Relaxed surfaces of MnAlGe (P4/nmm)

Miller indices refer to the conventional cell with roughly a = 3.9 Å, c = 5.9 Å. A slab's termination, or an adsorbate's site, needn't be the most stable one. Unless it was free, the lattice is the bulk crystal's, which may come from another functional.

A (001) slab (4 Al, 4 Ge and 4 Mn atoms, net moment 9.4 μB), relaxed in RPBE:
12
Lattice="3.916 0 0 0 3.916 0 0 0 23.8327" pbc="T T F"
Ge 0 1.958 6.96
Al 1.958 0 7.123
Mn 0 0 8.9
Mn 1.958 1.958 8.9
Ge 1.958 0 10.602
Al 0 1.958 10.671
Al 1.958 0 13.162
Ge 0 1.958 13.231
Mn 0 0 14.933
Mn 1.958 1.958 14.933
Al 0 1.958 16.71
Ge 1.958 0 16.873

A (001) slab with H added as an adsorbate (16 Al, 16 Ge, 1 H and 16 Mn atoms, net moment 36 μB), relaxed in RPBE with the first 24 atoms held:
49
Lattice="7.8319 0 0 0 7.8319 0 0 0 23.8327" pbc="T T F"
Ge 0 1.958 5.71
Ge 3.916 1.958 5.71
Ge 0 5.874 5.71
Ge 3.916 5.874 5.71
Al 1.958 0 5.873
Al 5.874 0 5.873
Al 1.958 3.916 5.873
Al 5.874 3.916 5.873
Mn 0 0 7.65
Mn 3.916 0 7.65
Mn 1.958 1.958 7.65
Mn 5.874 1.958 7.65
Mn 0 3.916 7.65
Mn 3.916 3.916 7.65
Mn 1.958 5.874 7.65
Mn 5.874 5.874 7.65
Ge 1.958 0 9.352
Ge 5.874 0 9.352
Al 0 1.958 9.421
Al 3.916 1.958 9.421
Ge 1.958 3.916 9.352
Ge 5.874 3.916 9.352
Al 0 5.874 9.421
Al 3.916 5.874 9.421
Al 1.945 0.013 11.911
Al 5.887 0.013 11.911
Al 1.945 3.903 11.911
Al 5.887 3.903 11.911
Ge 3.916 5.874 11.949
Ge 0 1.958 11.996
Ge 3.916 1.958 11.99
Ge 0 5.874 11.99
Mn 3.916 3.926 13.625
Mn 1.968 5.874 13.625
Mn 5.864 5.874 13.625
Mn 3.916 7.822 13.624
Mn 0 0.012 13.718
Mn 1.946 1.958 13.718
Mn 5.886 1.958 13.718
Mn 0 3.904 13.717
Al 3.916 1.958 15.439
Al 0 5.874 15.439
Al 3.916 5.874 15.408
Ge 2.009 3.968 15.54
Ge 5.823 3.968 15.54
Ge 2.01 7.78 15.539
Ge 5.822 7.78 15.539
Al 0 1.956 15.594
H 0 1.952 17.192

A (001) slab with S added as an adsorbate (16 Al, 16 Ge, 16 Mn and 1 S atoms, net moment 36.8 μB), relaxed in RPBE with the first 24 atoms held:
49
Lattice="7.8319 0 0 0 7.8319 0 0 0 23.8327" pbc="T T F"
Ge 0 1.958 5.71
Ge 3.916 1.958 5.71
Ge 0 5.874 5.71
Ge 3.916 5.874 5.71
Al 1.958 0 5.873
Al 5.874 0 5.873
Al 1.958 3.916 5.873
Al 5.874 3.916 5.873
Mn 0 0 7.65
Mn 3.916 0 7.65
Mn 1.958 1.958 7.65
Mn 5.874 1.958 7.65
Mn 0 3.916 7.65
Mn 3.916 3.916 7.65
Mn 1.958 5.874 7.65
Mn 5.874 5.874 7.65
Ge 1.958 0 9.352
Ge 5.874 0 9.352
Al 0 1.958 9.421
Al 3.916 1.958 9.421
Ge 1.958 3.916 9.352
Ge 5.874 3.916 9.352
Al 0 5.874 9.421
Al 3.916 5.874 9.421
Al 1.952 0.006 11.906
Al 5.864 0.013 11.901
Al 1.945 3.926 11.901
Al 5.881 3.909 11.907
Ge 3.913 1.968 11.989
Ge 7.83 1.96 11.974
Ge 3.899 5.891 11.981
Ge 7.822 5.877 11.989
Mn 3.923 3.933 13.648
Mn 5.857 5.867 13.648
Mn 3.928 0.02 13.697
Mn 7.791 0.014 13.659
Mn 1.944 1.999 13.659
Mn 5.897 1.961 13.719
Mn 7.829 3.893 13.719
Mn 1.938 5.862 13.697
Ge 1.932 0.026 15.28
Al 3.917 2.036 15.434
Al 3.958 5.832 15.448
Al 7.754 5.873 15.434
Al 0.023 1.935 15.562
Ge 5.87 3.92 15.631
Ge 1.986 3.978 15.609
Ge 5.812 7.804 15.609
S 1.111 0.847 17.29

A (001) slab with S added as an adsorbate (16 Al, 16 Ge, 16 Mn and 1 S atoms, net moment 36.8 μB), relaxed in RPBE with the first 24 atoms held:
49
Lattice="7.8319 0 0 0 7.8319 0 0 0 23.8327" pbc="T T F"
Ge 0 1.958 5.71
Ge 3.916 1.958 5.71
Ge 0 5.874 5.71
Ge 3.916 5.874 5.71
Al 1.958 0 5.873
Al 5.874 0 5.873
Al 1.958 3.916 5.873
Al 5.874 3.916 5.873
Mn 0 0 7.65
Mn 3.916 0 7.65
Mn 1.958 1.958 7.65
Mn 5.874 1.958 7.65
Mn 0 3.916 7.65
Mn 3.916 3.916 7.65
Mn 1.958 5.874 7.65
Mn 5.874 5.874 7.65
Ge 1.958 0 9.352
Ge 5.874 0 9.352
Al 0 1.958 9.421
Al 3.916 1.958 9.421
Ge 1.958 3.916 9.352
Ge 5.874 3.916 9.352
Al 0 5.874 9.421
Al 3.916 5.874 9.421
Al 1.965 0 11.897
Al 5.878 0 11.885
Al 1.944 3.916 11.909
Al 5.891 3.916 11.918
Ge 3.909 1.966 11.989
Ge 7.831 1.964 11.979
Ge 3.909 5.866 11.989
Ge 7.831 5.868 11.979
Mn 3.952 0 13.625
Mn 7.804 0 13.6
Mn 1.927 2.01 13.695
Mn 5.897 1.964 13.703
Mn 3.936 3.916 13.667
Mn 1.927 5.822 13.695
Mn 5.897 5.868 13.703
Mn 7.82 3.916 13.784
Ge 2.015 0 15.167
Al 3.934 2.054 15.446
Al 3.934 5.778 15.446
Ge 5.684 0 15.532
Al 7.815 1.773 15.556
Al 7.815 6.059 15.556
Ge 1.94 3.916 15.69
Ge 5.916 3.916 15.687
S 0.776 0 17.167

A (001) slab (16 Al, 16 Ge and 16 Mn atoms, net moment 37.2 μB), relaxed in RPBE with the first 24 atoms held:
48
Lattice="7.8319 0 0 0 7.8319 0 0 0 23.8327" pbc="T T F"
Ge 0 1.958 5.71
Ge 3.916 1.958 5.71
Ge 0 5.874 5.71
Ge 3.916 5.874 5.71
Al 1.958 0 5.873
Al 5.874 0 5.873
Al 1.958 3.916 5.873
Al 5.874 3.916 5.873
Mn 0 0 7.65
Mn 3.916 0 7.65
Mn 1.958 1.958 7.65
Mn 5.874 1.958 7.65
Mn 0 3.916 7.65
Mn 3.916 3.916 7.65
Mn 1.958 5.874 7.65
Mn 5.874 5.874 7.65
Ge 1.958 0 9.352
Ge 5.874 0 9.352
Al 0 1.958 9.421
Al 3.916 1.958 9.421
Ge 1.958 3.916 9.352
Ge 5.874 3.916 9.352
Al 0 5.874 9.421
Al 3.916 5.874 9.421
Al 1.96 3.914 11.911
Al 5.876 3.914 11.912
Al 1.959 7.831 11.911
Al 5.876 7.83 11.911
Ge 0.002 1.956 11.981
Ge 3.918 1.956 11.982
Ge 0.002 5.872 11.982
Ge 3.918 5.872 11.981
Mn 1.961 1.955 13.681
Mn 5.877 1.955 13.679
Mn 0.003 3.913 13.679
Mn 3.918 3.913 13.682
Mn 1.961 5.872 13.679
Mn 5.876 5.872 13.682
Mn 0.003 7.829 13.681
Mn 3.917 7.829 13.679
Al 0.003 1.955 15.452
Al 3.92 1.955 15.451
Al 0.002 5.87 15.451
Al 3.919 5.871 15.451
Ge 1.961 3.913 15.618
Ge 5.877 3.913 15.618
Ge 1.961 7.829 15.618
Ge 5.877 7.829 15.618
